Relaxed point defects in Cd4ZnO5 (Cmc21)

Each is one defect in a periodic cell, named by the atoms that it adds and removes. Nearby atoms may have rearranged, and its site needn't be the most stable one. Unless it was free, the lattice is the bulk crystal's, which may come from another functional.

Cd in place of one O atom (Cd33O39Zn8, charge +4), relaxed in r2SCAN:
80
Lattice="-9.0048 3.0797 5.4708 9.0048 3.0797 5.4708 0 12.3189 0" pbc="T T T"
O 0.088 8.349 0.778
O 0.178 2.213 0.855
Cd 2.279 2.833 1.677
Cd -3.391 8.048 2.567
Cd 3.6 8.228 2.712
Zn 0.073 8.264 2.745
Cd -3.511 2.04 2.779
Cd -1.66 5.009 2.751
Cd 1.713 11.277 2.791
Zn -0.09 2.045 2.863
Cd -1.561 11.359 2.879
Cd 1.721 5.273 3.039
O -3.494 10.237 2.994
O 3.621 3.813 3.241
O -1.522 7.176 3.166
O -5.348 13.313 3.31
O 1.745 13.475 3.269
O -3.529 4.121 3.374
O 1.7 7.353 3.366
O 3.552 10.317 3.408
O 0.098 3.876 3.502
O 0.036 10.055 3.497
O -1.631 13.435 3.468
Cd 3.84 13.969 3.746
Cd -5.38 7.43 5.065
Cd -7.43 3.87 5.195
Cd -3.449 10.282 5.338
O -5.574 5.177 5.446
Cd -1.66 7.196 5.382
Zn -0.026 4.06 5.466
Cd 7.388 4.205 5.508
Zn -8.971 7.129 5.488
Cd 5.485 7.197 5.476
Zn -0.013 10.224 5.451
Cd 7.457 10.193 5.511
Zn -8.908 13.232 5.525
Cd -3.6 4.205 5.582
Cd 3.587 4.193 5.556
Cd 1.721 7.304 5.63
Cd -7.238 10.195 5.562
O 5.519 11.316 5.613
Cd -5.355 13.375 5.561
Cd 1.543 13.356 5.602
Cd 3.534 10.251 5.661
Cd -1.798 13.458 5.717
O 1.633 5.07 5.867
O -3.555 8.164 5.897
O -5.332 11.202 5.933
O 1.589 11.245 5.939
O 3.645 14.258 5.916
O -1.624 5.078 6.05
O 5.477 5.052 6.036
O 7.432 8.074 6.009
O -1.611 11.273 5.955
O 3.656 8.127 6.127
Cd 5.698 13.422 6.065
O -7.31 14.236 6.05
O 7.588 14.399 6.053
O -7.276 8.003 6.166
O -0.066 8.434 6.216
O -0.017 14.63 6.317
O -3.632 14.482 6.385
Cd 1.803 4.954 8.111
Cd -3.609 8.129 8.113
Cd -1.303 5.273 8.188
Zn -0.051 8.276 8.161
Cd -1.697 11.141 8.19
Cd 1.599 11.255 8.152
O 3.616 10.369 8.346
Cd 3.538 14.27 8.323
Zn 0.032 14.383 8.281
Cd 3.54 8.112 8.359
O 1.516 7.113 8.494
Cd -3.486 14.137 8.577
O -3.599 10.22 8.729
O -1.519 13.287 8.735
O -1.671 7.283 8.765
O 1.636 13.354 8.785
O 0.03 10.019 9.017
O 0.058 16.196 9.021

Cd in place of one O atom (Cd33O39Zn8, charge +3, atomic moments summing to 0.7 μB), relaxed in r2SCAN:
80
Lattice="-9.0048 3.0797 5.4708 9.0048 3.0797 5.4708 0 12.3189 0" pbc="T T T"
Zn -0.004 10.258 0.014
Zn 0.11 4.107 0.083
O 0.064 2.298 0.801
O 0.032 8.46 0.782
Cd -3.533 8.162 2.582
Cd -3.539 2.062 2.684
Zn 0.037 2.108 2.748
Cd -1.672 5.109 2.732
Zn -0.074 8.312 2.748
Cd 1.749 11.243 2.739
Cd -1.601 11.345 2.749
Cd 1.674 5.08 2.756
Cd 3.498 2.102 2.874
O -3.604 10.357 2.955
Cd 3.307 8.076 3.101
O -1.667 7.263 3.205
O 3.736 10.336 3.223
O -1.619 13.464 3.244
O -3.591 4.175 3.265
O 3.643 4.226 3.251
O 1.629 13.379 3.28
O 1.422 7.186 3.361
O -0.012 3.905 3.531
O 0.014 10.112 3.543
Cd -3.554 10.258 5.195
Cd -1.723 7.224 5.44
Cd -5.522 13.521 5.426
Cd -1.638 13.549 5.422
Zn -0.015 4.107 5.49
Cd -7.277 4.195 5.469
Cd -3.534 4.152 5.47
Cd 3.521 4.289 5.481
Cd 7.36 4.26 5.484
Cd -5.439 7.182 5.465
Cd 5.52 7.316 5.479
Zn -0.078 10.302 5.51
Cd 7.39 10.331 5.461
Cd 3.476 10.359 5.49
Cd 1.64 13.379 5.5
Cd 1.54 7.236 5.614
Cd -7.206 10.397 5.579
O 5.433 11.38 5.701
O 3.534 8.186 5.83
Cd 5.488 13.575 5.798
O 5.439 5.185 5.944
O -3.592 8.237 5.941
O 3.536 14.421 5.858
O 1.579 5.102 6.037
O -7.299 8.238 6.002
O 7.464 8.2 5.954
O -7.423 14.374 5.992
O 7.437 14.424 5.97
O -5.38 5.084 6.148
O -1.638 5.099 6.057
O 1.561 11.26 6.055
O -1.743 11.361 6.054
O -5.274 11.382 6.15
O -0.12 8.5 6.274
O -3.585 14.374 6.264
O 0.024 14.631 6.281
Cd -3.573 12.407 7.338
Cd 3.523 8.156 8.112
Cd 3.418 14.409 8.133
Zn 0.006 8.229 8.222
Cd -3.517 8.348 8.156
Zn -0.072 14.412 8.228
Cd 1.62 5.068 8.253
Cd -1.721 5.172 8.26
Cd -1.356 11.193 8.348
Cd 1.795 11.326 8.282
O 1.623 7.219 8.702
O -1.661 7.288 8.725
O 3.65 10.274 8.68
O -3.529 10.53 8.682
O -1.766 13.418 8.662
Cd -3.541 14.921 8.666
O 3.581 16.502 8.713
O 1.562 13.455 8.81
O -0.117 16.222 8.994
O 0.206 9.99 9.064

Zn in place of one O atom (Cd32O39Zn9, charge +2), relaxed in r2SCAN:
80
Lattice="-9.0048 3.0797 5.4708 9.0048 3.0797 5.4708 0 12.3189 0" pbc="T T T"
O -0.015 8.37 0.737
O 0.212 2.375 0.859
Cd -3.499 1.918 2.74
Cd -1.642 5.031 2.696
Zn 0.016 8.185 2.699
Cd 3.538 8.273 2.688
Cd 1.692 11.233 2.732
Zn 0.165 2.149 2.833
Cd 1.822 5.057 2.816
Cd -3.528 8.09 2.833
Cd -1.603 11.228 2.795
Cd 3.795 1.853 2.922
O -3.588 10.317 3.018
O -3.589 4.072 3.136
O -1.573 7.161 3.245
O 1.671 7.222 3.216
O -1.506 13.416 3.172
O 1.758 13.389 3.247
O 3.636 10.389 3.274
O 3.813 4.113 3.398
O 0.048 9.985 3.509
O 0.074 3.949 3.575
Zn 5.45 3.615 4.371
Cd -3.529 4.113 5.342
Cd -3.534 10.388 5.269
Cd -5.512 7.134 5.431
Cd 5.479 7.087 5.447
Cd 1.611 7.322 5.435
Cd -5.488 13.396 5.361
Cd -1.663 13.401 5.445
Zn -0.07 4.074 5.539
Cd -1.653 7.102 5.46
Zn -8.966 7.206 5.458
Zn -0.016 10.178 5.483
Cd 3.55 10.236 5.507
Cd 7.3 10.241 5.465
Cd -7.311 10.271 5.481
Zn 8.989 13.247 5.464
Cd 1.706 13.311 5.488
Cd -7.157 4.149 5.607
O -3.58 8.193 5.654
Cd 5.498 13.309 5.674
Cd 7.683 4.142 5.755
Cd 3.259 4.24 5.855
O 5.471 4.847 5.907
O 3.594 8.072 5.949
O -1.624 11.245 5.911
O -5.409 11.273 5.909
O -7.411 14.298 5.944
O 3.607 14.396 5.879
O 7.366 8.095 5.955
O 1.609 11.178 5.977
O 5.425 11.206 6.039
O -3.593 14.314 5.958
O 7.415 14.327 6.003
O -1.692 5.018 6.129
O 1.418 5.229 6.107
O -7.343 8.155 6.059
O -5.288 5.09 6.181
O 0.042 14.557 6.218
O -0.105 8.396 6.327
Cd -3.532 8.44 7.789
Cd 3.47 8.088 8.16
Cd 1.649 11.203 8.205
Cd -1.699 11.338 8.161
Cd 3.458 14.307 8.183
Zn -0.028 14.409 8.192
Cd -3.554 14.51 8.197
Cd -2.031 4.886 8.318
Zn -0.121 8.228 8.292
Cd 1.482 5.187 8.357
O 3.487 16.506 8.532
O 3.542 10.221 8.683
O -3.589 10.36 8.705
O 1.562 13.364 8.707
O -1.689 13.471 8.697
O -1.858 7.163 8.854
O 1.517 7.305 8.867
O -0.088 10.065 8.975
O -0.169 16.218 8.962

Zn in place of one O atom (Cd32O39Zn9, charge +4), relaxed in r2SCAN:
80
Lattice="-9.0048 3.0797 5.4708 9.0048 3.0797 5.4708 0 12.3189 0" pbc="T T T"
Zn 0.011 4.104 0.024
Zn -0.031 10.179 0.03
O -0.021 8.389 0.754
O 0.145 2.338 0.863
Cd 3.467 8.176 2.533
Cd -3.516 2.018 2.742
Cd -1.709 5.002 2.691
Zn -0.012 8.219 2.71
Cd 1.661 11.239 2.676
Zn 0.023 2.143 2.823
Cd 1.725 5.112 2.825
Cd -1.565 11.266 2.797
Cd 3.276 2.186 2.885
Cd -3.561 8.005 2.868
O -3.564 10.283 2.95
O 3.784 4.326 3.197
O -1.576 7.143 3.179
O 1.629 7.257 3.219
O 3.54 10.287 3.202
O -1.605 13.414 3.187
O -3.621 4.103 3.296
O 1.535 13.324 3.331
O 0.041 10.003 3.512
O 0.029 3.937 3.566
Zn 5.22 3.651 4.386
O 3.935 14.522 5.142
Cd 5.444 7.095 5.333
Cd -3.405 10.378 5.287
Cd -1.621 7.13 5.377
Cd 1.647 7.254 5.438
Cd 3.529 10.176 5.448
Cd -5.455 13.44 5.412
Cd -1.574 13.43 5.427
Cd -3.546 4.103 5.491
Zn -0.043 4.064 5.514
Cd -5.495 7.155 5.504
Cd -7.399 10.222 5.504
Zn 0.053 10.201 5.47
Cd 1.805 13.319 5.532
Cd -7.214 4.178 5.588
O -3.543 8.201 5.598
Cd 7.294 10.22 5.551
Cd 7.549 4.178 5.738
O -5.399 11.239 5.68
O 5.38 4.91 5.931
O -1.547 11.279 5.912
O -7.391 14.308 5.887
O 3.593 8.049 5.97
O 7.326 8.057 5.95
O 5.381 11.148 6.038
O 1.665 11.204 6.001
Cd 5.495 13.266 6.037
O -3.537 14.274 5.99
O 7.4 14.34 5.981
Cd 3.242 4.132 6.095
O -1.668 5.04 6.079
O -7.371 8.129 6.067
O -5.331 5.071 6.248
O 1.422 5.188 6.183
O 0.138 14.565 6.229
O -0.077 8.399 6.295
Cd -3.493 8.513 7.744
Cd -1.481 5.228 8.211
Cd 3.496 8.096 8.166
Zn 0.02 8.315 8.225
Cd 1.692 11.187 8.222
Cd -1.596 11.307 8.154
Cd -3.517 13.948 8.168
Zn 0.013 14.406 8.189
Cd 1.6 5.171 8.451
O 3.535 16.425 8.492
O -3.582 10.485 8.59
Cd 3.491 14.246 8.64
O 1.571 13.335 8.702
O 3.526 10.189 8.771
O -1.572 13.426 8.775
O -2.055 7.165 8.929
O 1.519 7.289 8.857
O -0.046 10.055 9.009
O -0.074 16.178 9.005
